Relaxed structures: Pnma TiSi(210) on Cmc21 Si2N2O(110)

1 cell of TiSi(210) on 2 of Si2N2O(110), with [001] along [1-10]; the film is strained by +4.6% and −0.4% in the plane and −0.8% along its normal. The learned potential PET-MAD placed the film on the substrate, for up to three pairs of terminations. DFT then relaxed up to 6 Å on each side of the interface, with the rest of the substrate held and the rest of the film rigid, and the same atoms of each slab alone.

The interface (32 N, 16 O, 52 Si and 20 Ti atoms), relaxed in r2SCAN+rVV10:
120
Lattice="0 5.2174 0 -9.6977 0 0 0 0 43.2" pbc="T T F"
N -8.97 2.259 6.871
N -4.121 2.259 6.871
Si -7.467 2.621 7.287
Si -2.618 2.621 7.287
O -6.883 4.103 7.397
O -2.034 4.103 7.397
N -6.517 1.462 8.029
N -1.668 1.462 8.029
Si -9.67 1.683 8.271
Si -4.821 1.683 8.271
Si -7.272 0.007 8.55
Si -2.423 0.007 8.55
N -8.953 0.19 8.838
N -4.104 0.19 8.838
O -9.477 2.77 9.505
O -4.628 2.77 9.505
Si -4.852 4.314 9.956
Si -0.003 4.314 9.956
N -6.53 4.71 10.014
N -1.681 4.71 10.014
N -8.95 4.506 11.495
N -4.102 4.506 11.495
Si -7.278 4.879 11.558
Si -2.429 4.879 11.558
O -7.019 1.174 12.089
O -2.17 1.174 12.089
N -6.524 3.775 12.649
N -1.675 3.775 12.649
Si -4.85 4.005 12.965
Si -0.001 4.005 12.965
Si -7.274 2.328 13.203
Si -2.425 2.328 13.203
N -8.948 2.558 13.519
N -4.1 2.558 13.519
O -9.443 5.16 14.08
O -4.594 5.16 14.08
Si -4.85 1.455 14.615
Si -0.001 1.455 14.615
N -6.524 1.84 14.68
N -1.675 1.84 14.68
N -8.948 1.605 16.157
N -4.1 1.605 16.157
Si -7.274 1.991 16.222
Si -2.425 1.991 16.222
O -7.019 3.503 16.757
O -2.17 3.503 16.757
N -6.524 0.887 17.318
N -1.675 0.887 17.318
Si -4.85 1.118 17.634
Si -0.001 1.118 17.634
Si -7.274 4.658 17.871
Si -2.425 4.658 17.871
N -8.948 4.888 18.188
N -4.1 4.888 18.188
O -9.443 2.272 18.748
O -4.594 2.272 18.748
Si -4.849 3.785 19.289
Si -0.004 3.782 19.269
N -6.522 4.175 19.346
N -1.681 4.151 19.347
N -8.942 3.931 20.8
N -4.109 3.962 20.845
Si -7.272 4.346 20.884
Si -2.425 4.317 20.892
O -6.988 0.636 21.418
O -2.191 0.632 21.365
N -1.675 3.208 22.003
N -6.527 3.255 21.991
Si -9.687 3.379 22.246
Si -4.856 3.492 22.331
Si -2.417 1.733 22.547
Si -7.266 1.79 22.535
N -8.966 1.917 22.774
N -4.086 2.032 22.838
O -9.306 4.484 23.375
O -4.61 4.642 23.506
Si -0.012 0.775 23.83
Si -4.888 0.984 23.948
N -1.678 1.085 23.952
N -6.514 1.444 24.015
Ti -1.769 0.75 25.931
Ti -6.592 1.886 25.947
Si -8.912 0.777 26.007
Si -4.061 1.915 25.98
Si -2.274 3.418 26.461
Si -7.137 4.426 26.485
Ti -9.443 3.296 26.639
Ti -4.591 4.568 26.569
Si -6.297 0.68 28.289
Si -1.445 1.923 28.286
Ti -8.88 0.622 28.512
Ti -4.01 1.927 28.488
Ti -6.831 3.235 28.916
Ti -1.972 4.581 28.916
Si -9.397 3.338 29.121
Si -4.541 4.452 29.09
Si -3.608 0.729 30.724
Si -8.456 1.848 30.731
Ti -6.172 0.646 30.874
Ti -1.325 1.947 30.875
Ti -4.155 3.243 31.319
Ti -9.008 4.548 31.318
Si -6.724 3.343 31.481
Si -1.869 4.465 31.478
Si -0.969 0.764 33.093
Si -5.818 1.825 33.092
Ti -3.522 0.621 33.287
Ti -8.371 1.963 33.286
Ti -1.522 3.26 33.746
Ti -6.37 4.544 33.746
Si -4.085 3.279 33.854
Si -8.934 4.526 33.854
Ti -0.928 0.648 35.586
Ti -5.777 1.94 35.585
Si -8.043 0.674 35.742
Si -3.195 1.916 35.737
Ti -8.605 3.222 35.947
Ti -3.756 4.587 35.947
Si -1.422 3.372 36.395
Si -6.271 4.436 36.395

The strained slab of Pnma TiSi(210) alone (20 Si and 20 Ti atoms), relaxed in r2SCAN+rVV10:
40
Lattice="0 5.2174 0 -9.6977 0 0 0 0 24" pbc="T T F"
Si -9.019 0.767 6.722
Si -4.171 1.825 6.723
Ti -1.837 0.609 7.141
Ti -6.686 1.983 7.141
Si -2.387 3.29 7.339
Si -7.236 4.52 7.339
Ti -9.507 3.259 7.496
Ti -4.659 4.55 7.498
Si -6.319 0.658 9.226
Si -1.47 1.935 9.226
Ti -8.893 0.642 9.365
Ti -4.044 1.951 9.366
Ti -6.861 3.217 9.796
Ti -2.012 4.593 9.794
Si -9.422 3.356 10.003
Si -4.573 4.453 10.005
Si -3.64 0.737 11.618
Si -8.49 1.853 11.618
Ti -6.207 0.65 11.777
Ti -1.36 1.952 11.778
Ti -4.19 3.248 12.222
Ti -9.042 4.553 12.222
Si -6.759 3.348 12.384
Si -1.904 4.47 12.381
Si -1.004 0.768 13.996
Si -5.853 1.83 13.995
Ti -3.557 0.625 14.191
Ti -8.406 1.968 14.189
Ti -1.557 3.265 14.649
Ti -6.405 4.548 14.649
Si -4.12 3.284 14.757
Si -8.968 4.531 14.757
Ti -0.963 0.653 16.489
Ti -5.812 1.945 16.488
Si -8.078 0.679 16.645
Si -3.229 1.921 16.64
Ti -3.791 4.591 16.85
Ti -8.64 3.227 16.85
Si -1.456 3.377 17.298
Si -6.306 4.44 17.298
